Relaxed structures from a DFT study of these cases:
- (cyclopentadienyl)tris(dimethylamido)hafnium adsorbed on a full inhibitor layer of 2,2,6,6-tetramethyl-3,5-heptanedione (enol) (bound by Hthd → C11H19O2* + ½ H2; 1.9 per nm²) on bare Ru(0001)
- the reaction HfCp(NMe2)3 → C11H22HfN3* + H* (by C-H scission; HfCp(NMe2)3 = (cyclopentadienyl)tris(dimethylamido)hafnium) at a full inhibitor layer of 2,2,6,6-tetramethyl-3,5-heptanedione (enol) (bound by Hthd → C11H19O2* + ½ H2; 1.9 per nm²) on bare Ru(0001)
- the reaction [C11H19O2]* + HfCp(NMe2)3 → NMe2* + [C11H19O2]Hf(C5H5)(NMe2)2* (HfCp(NMe2)3 = (cyclopentadienyl)tris(dimethylamido)hafnium) at a full inhibitor layer of 2,2,6,6-tetramethyl-3,5-heptanedione (enol) (bound by Hthd → C11H19O2* + ½ H2; 1.9 per nm²) on bare Ru(0001)
- the reaction HfCp(NMe2)3 → Hf(C5H5)(NMe2)2* + NMe2* (HfCp(NMe2)3 = (cyclopentadienyl)tris(dimethylamido)hafnium) at a full inhibitor layer of 2,2,6,6-tetramethyl-3,5-heptanedione (enol) (bound by Hthd → C11H19O2* + ½ H2; 1.9 per nm²) on bare Ru(0001)
- (cyclopentadienyl)tris(dimethylamido)hafnium adsorbed on a full inhibitor layer of 2,2,6,6-tetramethyl-3,5-heptanedione (enol) (bound by Hthd → C11H19O2* + ½ H2; 1.9 per nm²), less one molecule per cell, on bare Ru(0001)
- the reaction HfCp(NMe2)3 → C11H22HfN3* + H* (by C-H scission; HfCp(NMe2)3 = (cyclopentadienyl)tris(dimethylamido)hafnium) at a full inhibitor layer of 2,2,6,6-tetramethyl-3,5-heptanedione (enol) (bound by Hthd → C11H19O2* + ½ H2; 1.9 per nm²), less one molecule per cell, on bare Ru(0001)

They can include metastable forms and reference structures, such as a clean host or a free molecule. Learned potentials proposed many of the starting structures, and made any amorphous part.

A slab (C44H80HfN3O6Ru100), relaxed in r2SCAN+rVV10 with the first 50 atoms held:
234
Lattice="13.485 0 0 -6.7425 11.6784 0 0 0 32.5" pbc="T T F"
Ru 0 1.557 6
Ru 2.697 1.557 6
Ru 5.394 1.557 6
Ru 8.091 1.557 6
Ru 10.788 1.557 6
Ru -1.349 3.893 6
Ru 1.348 3.893 6
Ru 4.045 3.893 6
Ru 6.742 3.893 6
Ru 9.439 3.893 6
Ru -2.697 6.229 6
Ru 0 6.229 6
Ru 2.697 6.229 6
Ru 5.394 6.229 6
Ru 8.091 6.229 6
Ru -4.046 8.564 6
Ru -1.349 8.564 6
Ru 1.348 8.564 6
Ru 4.045 8.564 6
Ru 6.742 8.564 6
Ru -5.394 10.9 6
Ru -2.697 10.9 6
Ru 0 10.9 6
Ru 2.697 10.9 6
Ru 5.394 10.9 6
Ru 1.348 0.779 8.126
Ru 4.045 0.779 8.126
Ru 6.742 0.779 8.126
Ru 9.439 0.779 8.126
Ru 12.136 0.779 8.126
Ru 0 3.114 8.126
Ru 2.697 3.114 8.126
Ru 5.394 3.114 8.126
Ru 8.091 3.114 8.126
Ru 10.788 3.114 8.126
Ru -1.349 5.45 8.126
Ru 1.348 5.45 8.126
Ru 4.045 5.45 8.126
Ru 6.742 5.45 8.126
Ru 9.439 5.45 8.126
Ru -2.697 7.786 8.126
Ru 0 7.786 8.126
Ru 2.697 7.786 8.126
Ru 5.394 7.786 8.126
Ru 8.091 7.786 8.126
Ru -4.046 10.121 8.126
Ru -1.349 10.121 8.126
Ru 1.348 10.121 8.126
Ru 4.045 10.121 8.126
Ru 6.742 10.121 8.126
Ru 4.04 3.888 10.243
Ru 9.446 3.891 10.249
Ru -2.688 6.228 10.239
Ru 0.001 6.223 10.237
Ru 2.696 6.225 10.244
Ru 5.399 6.235 10.236
Ru -1.348 8.548 10.238
Ru 1.353 8.575 10.237
Ru 4.043 8.561 10.207
Ru 6.739 8.569 10.237
Ru -2.694 10.912 10.249
Ru 2.696 10.903 10.245
Ru 2.71 1.542 10.256
Ru -0.014 1.555 10.288
Ru 5.376 1.553 10.262
Ru 8.081 1.558 10.252
Ru 10.808 1.552 10.277
Ru -1.346 3.908 10.265
Ru 1.338 3.879 10.252
Ru 6.744 3.895 10.253
Ru 8.098 6.229 10.258
Ru -4.041 8.572 10.253
Ru -5.39 10.907 10.272
Ru -0.01 10.916 10.253
Ru 5.396 10.899 10.274
Ru 1.37 0.817 12.333
Ru 6.7 0.792 12.323
Ru 9.412 0.792 12.275
Ru 2.691 3.104 12.279
Ru 8.091 3.148 12.269
Ru 10.788 3.112 12.316
Ru 5.377 3.163 12.292
Ru 1.388 5.439 12.264
Ru 4.029 5.472 12.267
Ru 6.753 5.472 12.272
Ru 9.42 5.48 12.285
Ru -2.721 7.786 12.281
Ru 0 7.778 12.266
Ru 2.705 7.761 12.261
Ru 5.365 7.755 12.278
Ru 8.122 7.76 12.285
Ru -4.013 10.107 12.313
Ru -1.328 10.068 12.302
Ru 1.349 10.106 12.285
Ru 12.122 0.714 12.399
Ru 0.006 3.14 12.357
Ru 4.024 10.121 12.378
Ru 6.769 10.061 12.374
Ru -1.316 5.473 12.479
Ru 4.032 0.811 12.598
H -5.325 10.997 13.317
H 1.057 10.713 14.191
O 6.309 0.878 14.334
H 8.813 1.144 14.266
O 11.75 0.066 14.431
O 10.672 3.206 14.425
O -0.142 3.62 14.373
H 4.434 3.964 14.427
C 4.348 9.333 14.358
O -1.282 9.839 14.441
C 4.054 10.814 14.399
C 5.012 1.122 14.545
H 6.168 3.484 14.476
C -0.455 4.903 14.487
H 1.527 7.194 14.5
O 6.691 9.405 14.488
C 4.015 0.009 14.618
C -1.89 5.342 14.564
H 2.299 4.874 14.709
H -0.17 7.628 14.745
H 3.513 8.753 14.721
H 6.312 6.125 14.757
C 5.601 8.854 14.83
H 8.041 4.749 14.875
H 1.772 9.222 14.94
C 10.69 4.326 14.997
H -2.009 6.309 15.037
H 3.107 0.29 15.136
C 5.237 3.561 15.061
H -3.728 8.39 15.084
C 1.611 10.285 15.059
C -2.17 10.45 15.077
H 3.952 6.644 15.207
C 0.688 7.118 15.203
C 9.236 0.871 15.26
H 2.696 2.386 15.34
H 8.374 3.07 15.268
H 7.606 7.209 15.262
C 2.858 11.096 15.345
H 10.092 1.506 15.427
C 0.438 5.659 15.529
H -4.678 9.793 15.481
C 4.835 2.215 15.625
C 6.673 6.747 15.582
H -6.448 11.533 15.587
C 8.36 4.078 15.676
C 1.76 4.94 15.663
H 5.421 4.299 15.844
H 9.464 6.593 15.89
C 5.636 7.794 15.939
C -3.95 9.096 15.89
H 0.877 10.421 15.859
H 8.429 1.09 15.959
H 12.288 1.519 15.992
H 1.579 3.933 16.012
C 4.307 7.079 16.146
H 0.947 7.674 16.11
H -1.5 8.005 16.13
C 3.421 2.349 16.159
C 9.736 4.484 16.193
H 0.241 2.476 16.278
H 2.39 5.459 16.387
H 6.86 6.112 16.448
C -2.674 9.796 16.364
H 6.815 2.056 16.514
H 7.632 4.12 16.486
H 3.523 7.723 16.552
H 3.364 3.288 16.708
C 9.664 5.91 16.706
H -4.399 8.549 16.723
C -6.253 11.476 16.658
H 3.145 1.554 16.849
C -0.522 1.877 16.776
C 5.782 1.866 16.786
C 3.32 10.828 16.789
C -0.22 5.551 16.917
H 4.459 6.26 16.856
C -1.674 8.773 16.873
H -1.079 6.204 17.024
H 3.435 9.76 16.979
H 4.277 11.324 16.977
H 5.702 0.815 17.063
H 10.206 2.536 17.085
H -0.537 4.526 17.106
H -0.712 9.235 17.109
H -5.755 10.611 17.062
H -2.905 6.215 17.207
H 7.119 8.741 17.176
C 6.075 8.452 17.253
H -3.742 11.482 17.279
C 10.1 3.578 17.374
H 8.849 5.999 17.429
N 0.103 0.737 17.465
H -1.062 2.482 17.495
H 5.483 9.335 17.497
C -3.013 10.717 17.533
H 2.58 11.22 17.495
H 5.533 2.478 17.66
H 0.508 5.833 17.685
H -2.063 8.303 17.78
H 11.016 3.911 17.866
H -2.129 11.203 17.945
H 9.289 3.647 18.106
H 5.982 7.728 18.068
H -3.442 10.097 18.323
H 2.312 3.645 18.465
H 0.586 3.402 18.706
H 7.943 9.587 18.921
C 1.55 3.445 19.226
H 10.974 0.372 19.41
H 10.134 1.913 19.465
Hf 0.309 0.92 19.647
C -5.801 10.149 19.803
H 3.917 2.398 19.888
H 1.507 4.307 19.906
H 5.474 9.886 19.906
C 10.865 1.292 19.995
N 1.822 2.209 19.952
N 12.137 1.98 20.133
C 6.377 10.3 20.331
H -2.162 3.915 20.355
H -3.837 10.914 20.5
C 3.102 2.281 20.616
C -4.903 10.83 20.649
C -1.493 3.214 20.875
H 10.435 1.026 20.973
H -0.527 3.701 21.008
H 3.293 1.381 21.198
H 3.146 3.144 21.295
C 6.471 11.078 21.509
C -5.652 11.415 21.699
H 11.562 3.034 21.872
H 5.648 11.379 22.139
H 1.485 0.344 22.5

A slab (C44H80HfN3O6Ru100), relaxed in r2SCAN+rVV10 with the first 50 atoms held:
234
Lattice="13.485 0 0 -6.7425 11.6784 0 0 0 32.5" pbc="T T F"
Ru 0 1.557 6
Ru 2.697 1.557 6
Ru 5.394 1.557 6
Ru 8.091 1.557 6
Ru 10.788 1.557 6
Ru -1.349 3.893 6
Ru 1.348 3.893 6
Ru 4.045 3.893 6
Ru 6.742 3.893 6
Ru 9.439 3.893 6
Ru -2.697 6.229 6
Ru 0 6.229 6
Ru 2.697 6.229 6
Ru 5.394 6.229 6
Ru 8.091 6.229 6
Ru -4.046 8.564 6
Ru -1.349 8.564 6
Ru 1.348 8.564 6
Ru 4.045 8.564 6
Ru 6.742 8.564 6
Ru -5.394 10.9 6
Ru -2.697 10.9 6
Ru 0 10.9 6
Ru 2.697 10.9 6
Ru 5.394 10.9 6
Ru 1.348 0.779 8.126
Ru 4.045 0.779 8.126
Ru 6.742 0.779 8.126
Ru 9.439 0.779 8.126
Ru 12.136 0.779 8.126
Ru 0 3.114 8.126
Ru 2.697 3.114 8.126
Ru 5.394 3.114 8.126
Ru 8.091 3.114 8.126
Ru 10.788 3.114 8.126
Ru -1.349 5.45 8.126
Ru 1.348 5.45 8.126
Ru 4.045 5.45 8.126
Ru 6.742 5.45 8.126
Ru 9.439 5.45 8.126
Ru -2.697 7.786 8.126
Ru 0 7.786 8.126
Ru 2.697 7.786 8.126
Ru 5.394 7.786 8.126
Ru 8.091 7.786 8.126
Ru -4.046 10.121 8.126
Ru -1.349 10.121 8.126
Ru 1.348 10.121 8.126
Ru 4.045 10.121 8.126
Ru 6.742 10.121 8.126
Ru -0.003 6.221 10.249
Ru 2.694 6.22 10.246
Ru 5.402 6.234 10.221
Ru -1.348 8.552 10.235
Ru 1.343 8.564 10.235
Ru 4.035 8.556 10.199
Ru 6.73 8.565 10.224
Ru -2.688 10.909 10.248
Ru 2.693 10.908 10.238
Ru 2.717 1.546 10.252
Ru -0.013 1.56 10.289
Ru 5.382 1.558 10.263
Ru 8.085 1.564 10.253
Ru 10.809 1.555 10.276
Ru -1.35 3.903 10.266
Ru 1.344 3.88 10.256
Ru 4.044 3.888 10.253
Ru 6.748 3.888 10.265
Ru 9.443 3.893 10.258
Ru -2.696 6.229 10.253
Ru 8.1 6.238 10.267
Ru -4.051 8.568 10.27
Ru -5.381 10.922 10.255
Ru -0.008 10.914 10.252
Ru 5.4 10.913 10.254
Ru 1.373 0.82 12.327
Ru 6.718 0.778 12.313
Ru 9.424 0.787 12.276
Ru 0.026 3.15 12.35
Ru 2.709 3.109 12.287
Ru 8.101 3.145 12.28
Ru 10.813 3.102 12.319
Ru 5.382 3.162 12.303
Ru 1.407 5.437 12.273
Ru 4.019 5.466 12.273
Ru 6.756 5.455 12.282
Ru 9.416 5.478 12.289
Ru -2.718 7.782 12.284
Ru 0.005 7.765 12.265
Ru 2.684 7.755 12.258
Ru 5.353 7.773 12.315
Ru 8.085 7.802 12.334
Ru -3.997 10.137 12.311
Ru -1.316 10.053 12.3
Ru 1.356 10.099 12.283
Ru 4.017 10.131 12.312
Ru 6.779 10.072 12.322
Ru 12.126 0.697 12.399
Ru -1.368 5.478 12.386
Ru 4.051 0.799 12.59
H -5.342 11.026 13.32
O 6.94 9.051 14.167
H 1.173 10.681 14.186
O 6.352 0.739 14.32
H 8.962 1.007 14.308
C 5.736 8.41 14.345
C 4.52 9.222 14.311
O 10.972 3.089 14.442
H 6.412 5.636 14.439
O -1.253 9.778 14.444
C 4.234 10.64 14.409
O 5.161 11.622 14.396
C 5.063 1.016 14.527
O 0.246 3.701 14.463
H 4.653 3.851 14.46
H 6.356 3.273 14.561
C -1.581 5.252 14.646
C -2.72 11.608 14.577
H 1.693 6.975 14.714
H 3.68 8.639 14.665
H 8.235 4.441 14.754
H 1.891 9.103 14.755
C -0.216 4.796 14.882
H 4.004 6.302 14.854
H 7.729 6.766 14.859
C 10.939 4.224 14.977
H 0.045 7.503 15.002
C 1.743 10.151 14.988
H 3.127 0.236 15.101
C 5.416 3.396 15.113
H -1.781 6.206 15.121
H -3.537 8.234 15.072
C -2.159 10.383 15.061
H 8.692 2.821 15.241
C 6.794 6.33 15.21
C 9.409 0.707 15.285
H 2.475 4.715 15.285
C 3.01 10.925 15.325
H 10.277 1.332 15.447
H 2.821 2.419 15.352
H -4.628 9.548 15.425
H -6.438 11.355 15.44
C 0.899 7.001 15.467
C 5.769 7.39 15.499
C 4.934 2.068 15.642
C 8.59 3.839 15.593
H 9.505 6.438 15.69
C 4.436 6.717 15.773
H 1.024 10.206 15.812
H 12.476 1.524 15.88
H 5.602 4.104 15.92
C 0.599 5.581 15.933
C -3.847 8.924 15.862
H 8.621 0.921 16.009
C 9.915 4.381 16.111
H 6.988 5.737 16.101
H 0.578 2.215 16.184
C 3.531 2.269 16.172
C 1.893 4.851 16.198
H 3.706 7.392 16.224
H -1.297 8.076 16.242
H 1.228 7.607 16.317
H 7.845 3.864 16.39
C -2.658 9.747 16.359
H 6.906 1.841 16.532
H 4.592 5.896 16.476
C -6.32 11.238 16.517
H 1.673 3.873 16.61
C 9.725 5.817 16.55
C -0.285 1.758 16.666
H -4.262 8.349 16.692
H 7.25 8.383 16.706
H 3.187 1.454 16.804
C 5.87 1.637 16.788
H 3.544 3.171 16.781
C 6.205 8.098 16.788
C 3.42 10.59 16.774
H 2.488 5.406 16.925
H 3.528 9.512 16.915
H 7.498 10.294 16.912
H 5.794 0.568 16.992
C -1.594 8.837 16.954
H 5.606 8.992 16.971
H 4.372 11.072 17.017
H 10.463 2.494 17.075
H -2.889 6.225 17.059
H -3.953 11.33 17.135
H 8.88 5.885 17.241
H -1.086 6.163 17.227
H -0.7 9.4 17.236
N 0.129 0.517 17.342
C 10.324 3.543 17.328
C -0.149 5.62 17.274
H -0.721 2.447 17.384
C -3.15 10.677 17.465
H 2.658 10.95 17.472
H -0.35 4.61 17.634
H 6.097 7.422 17.642
H 5.618 2.189 17.7
H -2.255 3.922 17.8
H -1.989 8.349 17.849
H -2.356 11.29 17.89
H 0.488 6.116 18.012
H 9.514 3.613 18.061
H -3.547 10.051 18.268
H 0.91 2.963 18.73
H 2.67 3.005 18.72
H 7.755 9.197 18.655
H 10.803 0.23 19.319
H 5.197 9.607 19.33
H 10.136 1.854 19.36
C 1.798 2.88 19.369
Hf 0.221 0.517 19.545
C 7.413 9.701 19.545
C 10.797 1.161 19.891
C 6.058 9.907 19.91
N 12.136 1.708 20.024
N 1.831 1.602 20.071
H 1.766 3.725 20.071
H -1.972 3.712 20.238
H 3.927 1.531 20.266
C -5.256 10.233 20.562
H -4.177 10.244 20.562
C -1.372 2.955 20.761
H 10.344 0.956 20.874
C 3.019 1.505 20.886
H -0.365 3.35 20.892
C 6.043 10.566 21.163
H 3.026 0.582 21.462
H 3.083 2.347 21.589
C -6.1 10.779 21.559
H 5.164 10.873 21.709
H 11.669 2.821 21.758
H -5.78 11.281 22.461

A slab (C33H57O6Ru100), relaxed in r2SCAN+rVV10 with the first 50 atoms held:
196
Lattice="13.485 0 0 -6.7425 11.6784 0 0 0 25" pbc="T T F"
Ru 0 1.557 6
Ru 2.697 1.557 6
Ru 5.394 1.557 6
Ru 8.091 1.557 6
Ru 10.788 1.557 6
Ru -1.349 3.893 6
Ru 1.348 3.893 6
Ru 4.045 3.893 6
Ru 6.742 3.893 6
Ru 9.439 3.893 6
Ru -2.697 6.229 6
Ru 0 6.229 6
Ru 2.697 6.229 6
Ru 5.394 6.229 6
Ru 8.091 6.229 6
Ru -4.046 8.564 6
Ru -1.349 8.564 6
Ru 1.348 8.564 6
Ru 4.045 8.564 6
Ru 6.742 8.564 6
Ru -5.394 10.9 6
Ru -2.697 10.9 6
Ru 0 10.9 6
Ru 2.697 10.9 6
Ru 5.394 10.9 6
Ru 1.348 0.779 8.126
Ru 4.045 0.779 8.126
Ru 6.742 0.779 8.126
Ru 9.439 0.779 8.126
Ru 12.136 0.779 8.126
Ru 0 3.114 8.126
Ru 2.697 3.114 8.126
Ru 5.394 3.114 8.126
Ru 8.091 3.114 8.126
Ru 10.788 3.114 8.126
Ru -1.349 5.45 8.126
Ru 1.348 5.45 8.126
Ru 4.045 5.45 8.126
Ru 6.742 5.45 8.126
Ru 9.439 5.45 8.126
Ru -2.697 7.786 8.126
Ru 0 7.786 8.126
Ru 2.697 7.786 8.126
Ru 5.394 7.786 8.126
Ru 8.091 7.786 8.126
Ru -4.046 10.121 8.126
Ru -1.349 10.121 8.126
Ru 1.348 10.121 8.126
Ru 4.045 10.121 8.126
Ru 6.742 10.121 8.126
Ru 4.042 3.889 10.247
Ru -2.688 6.231 10.24
Ru -0.007 6.213 10.242
Ru 2.699 6.225 10.239
Ru 5.408 6.233 10.233
Ru 4.042 8.548 10.209
Ru 1.346 8.571 10.239
Ru 6.73 8.557 10.234
Ru -5.378 10.917 10.242
Ru -2.682 10.909 10.249
Ru 2.691 10.899 10.246
Ru 10.806 1.549 10.276
Ru -0.012 1.563 10.286
Ru 2.707 1.552 10.258
Ru 5.389 1.558 10.258
Ru 8.081 1.561 10.255
Ru -1.343 3.903 10.269
Ru 1.335 3.878 10.262
Ru 6.754 3.888 10.262
Ru 9.443 3.893 10.254
Ru 8.102 6.238 10.274
Ru -1.351 8.546 10.254
Ru -4.044 8.564 10.275
Ru -0.006 10.912 10.256
Ru 5.393 10.907 10.251
Ru 1.361 0.789 12.287
Ru 6.697 0.773 12.33
Ru 9.409 0.761 12.299
Ru 2.699 3.117 12.28
Ru 8.104 3.148 12.283
Ru 10.798 3.089 12.3
Ru 5.389 3.167 12.302
Ru 1.399 5.433 12.267
Ru 6.769 5.45 12.284
Ru 4.044 5.484 12.262
Ru 9.428 5.469 12.295
Ru -2.719 7.772 12.289
Ru 0.008 7.769 12.292
Ru 2.711 7.77 12.255
Ru 8.091 7.825 12.346
Ru -1.319 10.067 12.312
Ru 1.355 10.083 12.269
Ru 4.022 10.107 12.327
Ru 6.804 10.11 12.273
Ru -4.008 10.153 12.281
Ru 12.14 0.686 12.382
Ru 0.025 3.153 12.374
Ru 5.37 7.745 12.387
Ru 4.014 0.812 12.5
Ru -1.371 5.439 12.498
H 8.672 0.224 14.06
H 0.791 7.628 14.138
O 7.204 9.033 14.055
H 4.886 3.893 14.198
O 6.198 0.749 14.334
C 4.769 9.149 14.294
O 5.341 11.565 14.324
O 10.811 2.995 14.386
O -0.009 3.743 14.378
H 2.205 5.594 14.364
C 6.019 8.39 14.354
O -1.46 9.861 14.445
C 4.442 10.567 14.405
C 3.82 0.013 14.486
C 4.915 1.066 14.472
C -0.512 4.966 14.475
H 1.79 9.55 14.487
C -1.996 5.206 14.58
H 6.825 5.697 14.643
H 6.475 3.13 14.67
H -0.936 7.631 14.717
H 3.962 8.552 14.694
H 10.029 1.265 14.77
C 9.331 0.455 14.948
H 2.75 2.837 14.886
H 2.93 0.373 14.978
C 5.476 3.399 15.011
C 0.089 7.379 14.978
C -2.412 10.46 15.005
C 10.782 4.058 15.051
H -2.224 6.12 15.11
H 4.4 6.301 15.125
H 8.139 6.801 15.052
H -4.282 8.597 15.246
H 8.195 4.29 15.295
C 1.757 5.588 15.375
C 0.288 5.937 15.387
C 7.18 6.416 15.398
C 3.276 10.863 15.386
C 4.73 2.187 15.52
H 8.588 2.599 15.459
C 2.19 9.803 15.485
C 6.145 7.496 15.605
H -2.701 7.876 15.57
H 8.581 0.761 15.678
C 3.291 2.579 15.807
H 5.574 4.175 15.77
H 1.908 4.599 15.789
H 0.398 8.064 15.767
C 8.605 3.549 15.976
H 2.307 6.322 15.964
C 4.838 6.813 15.987
C -3.481 8.512 15.983
H 2.519 8.874 15.954
H 1.353 10.196 16.069
H 2.721 1.807 16.322
H 7.33 5.872 16.33
C -2.913 9.886 16.331
H -4.881 10.838 16.333
C 10.028 3.95 16.381
H 4.111 7.519 16.391
H 3.302 3.458 16.453
H 6.433 1.434 16.649
H 10.83 1.947 16.634
H 9.617 6.07 16.613
H 7.531 8.87 16.564
C 5.4 1.734 16.827
C -0.173 5.789 16.846
H 5.026 6.072 16.769
C 6.58 8.396 16.773
C 3.881 11.044 16.791
H 4.791 11.642 16.755
H 7.959 3.488 16.856
H -3.876 8.048 16.887
H -0.964 9.086 16.851
H 5.848 9.182 16.949
H -1.107 6.318 17.016
C -4.021 10.703 16.994
H -0.296 4.737 17.114
C 10.684 2.848 17.219
C 9.934 5.222 17.211
H 4.119 10.071 17.224
H 3.067 0.005 17.321
H 4.865 0.897 17.273
C -1.737 9.707 17.299
H 5.389 2.557 17.547
H 0.577 6.224 17.512
H 3.162 11.531 17.455
H -1.828 3.17 17.598
H -1.288 10.659 17.581
H -2.615 5.465 17.707
H 6.675 7.801 17.687
H -4.369 10.168 17.881
H 9.185 5.073 17.993
H 10.046 2.616 18.076
H -2.094 9.214 18.207

A slab (C33H61HfN3O4Ru100), relaxed in r2SCAN+rVV10 with the first 50 atoms held:
202
Lattice="13.485 0 0 -6.7425 11.6784 0 0 0 27.5" pbc="T T F"
Ru 0 1.557 6
Ru 2.697 1.557 6
Ru 5.394 1.557 6
Ru 8.091 1.557 6
Ru 10.788 1.557 6
Ru -1.349 3.893 6
Ru 1.348 3.893 6
Ru 4.045 3.893 6
Ru 6.742 3.893 6
Ru 9.439 3.893 6
Ru -2.697 6.229 6
Ru 0 6.229 6
Ru 2.697 6.229 6
Ru 5.394 6.229 6
Ru 8.091 6.229 6
Ru -4.046 8.564 6
Ru -1.349 8.564 6
Ru 1.348 8.564 6
Ru 4.045 8.564 6
Ru 6.742 8.564 6
Ru -5.394 10.9 6
Ru -2.697 10.9 6
Ru 0 10.9 6
Ru 2.697 10.9 6
Ru 5.394 10.9 6
Ru 1.348 0.779 8.126
Ru 4.045 0.779 8.126
Ru 6.742 0.779 8.126
Ru 9.439 0.779 8.126
Ru 12.136 0.779 8.126
Ru 0 3.114 8.126
Ru 2.697 3.114 8.126
Ru 5.394 3.114 8.126
Ru 8.091 3.114 8.126
Ru 10.788 3.114 8.126
Ru -1.349 5.45 8.126
Ru 1.348 5.45 8.126
Ru 4.045 5.45 8.126
Ru 6.742 5.45 8.126
Ru 9.439 5.45 8.126
Ru -2.697 7.786 8.126
Ru 0 7.786 8.126
Ru 2.697 7.786 8.126
Ru 5.394 7.786 8.126
Ru 8.091 7.786 8.126
Ru -4.046 10.121 8.126
Ru -1.349 10.121 8.126
Ru 1.348 10.121 8.126
Ru 4.045 10.121 8.126
Ru 6.742 10.121 8.126
Ru 5.388 1.549 10.236
Ru 8.1 1.556 10.245
Ru -1.352 3.894 10.241
Ru 4.051 3.885 10.236
Ru 6.736 3.888 10.247
Ru -2.688 6.231 10.24
Ru 2.692 6.233 10.25
Ru 5.395 6.231 10.247
Ru 8.094 6.224 10.249
Ru -1.343 8.572 10.248
Ru 1.352 8.567 10.245
Ru 6.741 8.563 10.24
Ru 2.706 1.546 10.271
Ru 0.003 1.555 10.265
Ru 10.79 1.551 10.255
Ru 1.349 3.904 10.255
Ru 9.445 3.899 10.251
Ru -0.003 6.232 10.251
Ru -4.04 8.558 10.257
Ru 4.052 8.571 10.267
Ru -5.395 10.9 10.263
Ru -2.692 10.911 10.272
Ru -0.006 10.896 10.261
Ru 2.7 10.9 10.259
Ru 5.389 10.897 10.263
Ru 1.369 0.819 12.293
Ru 6.81 0.8 12.31
Ru 9.43 0.777 12.274
Ru 12.172 0.79 12.318
Ru 0.018 3.099 12.276
Ru 2.684 3.13 12.287
Ru 5.365 3.137 12.28
Ru 8.117 3.137 12.276
Ru 10.768 3.122 12.289
Ru 4.063 5.44 12.29
Ru 1.369 5.458 12.343
Ru 6.743 5.451 12.286
Ru 9.417 5.457 12.289
Ru 5.397 7.729 12.283
Ru 8.096 7.724 12.275
Ru -2.717 7.768 12.267
Ru 2.719 7.805 12.288
Ru -4.053 10.091 12.297
Ru 1.363 10.133 12.286
Ru 6.736 10.089 12.312
Ru -1.329 10.18 12.344
Ru -1.349 5.427 12.414
Ru 0.023 7.802 12.416
Ru 4.035 10.127 12.407
Ru 4.007 0.794 12.471
H -4.703 9.748 14.136
O 6.837 1.564 14.34
O 12.411 0.699 14.417
C -0.469 5.137 14.422
O 6.562 9.734 14.413
O -1.411 10.678 14.373
C 0.892 5.753 14.462
C -1.474 6.218 14.452
C 0.685 7.222 14.463
C -0.744 7.516 14.471
C -2.414 11.532 14.542
C 4.492 1.309 14.56
H 9.429 2.43 14.558
H 1.631 0.591 14.745
H 11.181 2.768 14.7
H -3.146 8.979 14.722
C 4.296 10.432 14.658
C 11.329 0.165 14.816
C 5.74 1.97 14.831
H -0.651 4.141 14.815
H -2.49 6.119 14.816
H 6.256 6.795 14.793
H 1.43 7.907 14.84
H -1.171 8.447 14.834
C 5.391 9.505 14.842
H 4.876 4.743 14.899
H 3.72 7.19 14.895
H 3.643 1.809 15.003
H 7.384 4.201 14.998
H 1.72 5.307 15.011
C -3.977 9.632 14.981
H 3.373 10.125 15.129
C 10.287 2.419 15.238
H 8.561 0.143 15.41
C -3.506 10.978 15.492
H 3.692 3.669 15.649
C 2.037 0.22 15.698
C 6.346 7.34 15.74
H -4.599 9.122 15.721
C 10.524 1.021 15.804
C 4.684 4.105 15.768
H 7.336 7.794 15.761
C 5.782 3.049 15.927
C 3.883 7.687 15.86
C 5.242 8.382 15.888
H 10.082 3.124 16.045
H 1.278 3.532 16.008
C 7.142 3.735 15.96
H 3.063 8.379 16.047
H 7.927 3.023 16.197
H -5.516 11.353 16.187
C 9.21 0.398 16.253
H 2.288 1.081 16.32
H 0.197 9.321 16.457
H 10.472 5.022 16.566
H 6.271 6.62 16.557
H 3.846 6.93 16.648
H 12.357 1.724 16.736
H 7.137 4.514 16.726
H 4.67 4.731 16.665
Hf -0.336 6.305 16.662
H -2.067 9.949 16.763
H 8.668 1.107 16.884
H 9.361 6.35 16.927
C -2.828 10.725 16.852
H 2.647 11.185 16.854
C 11.46 1.177 17.023
C 1.115 3.5 17.088
H -2.358 11.626 17.242
C 5.559 2.329 17.273
H 0.709 2.508 17.323
C -3.26 5.784 17.309
C 5.41 9.08 17.253
H 1.749 9.497 17.287
H 6.349 9.639 17.297
H 11.758 0.212 17.437
H 6.23 1.473 17.385
H 4.529 1.982 17.366
C 0.733 9.093 17.383
N 0.214 4.544 17.537
H 4.583 9.764 17.452
H 2.097 3.567 17.582
N -2.122 6.642 17.581
H -3.579 10.391 17.573
N 0.772 7.674 17.666
H 10.936 1.738 17.801
H 5.423 8.324 18.043
H 5.756 3.03 18.088
H 9.897 5.254 18.218
H 0.246 9.658 18.194
H -3.329 8.165 18.408
C -2.435 7.57 18.646
H 2.613 7.804 18.69
C 1.594 7.411 18.83
H -1.606 8.255 18.821
C -0.212 4.267 18.901
H -0.736 3.302 18.963
H 1.666 6.34 19.02
H -0.883 5.046 19.267
H 0.648 4.211 19.585
H -2.647 7.039 19.588
H 1.184 7.895 19.729
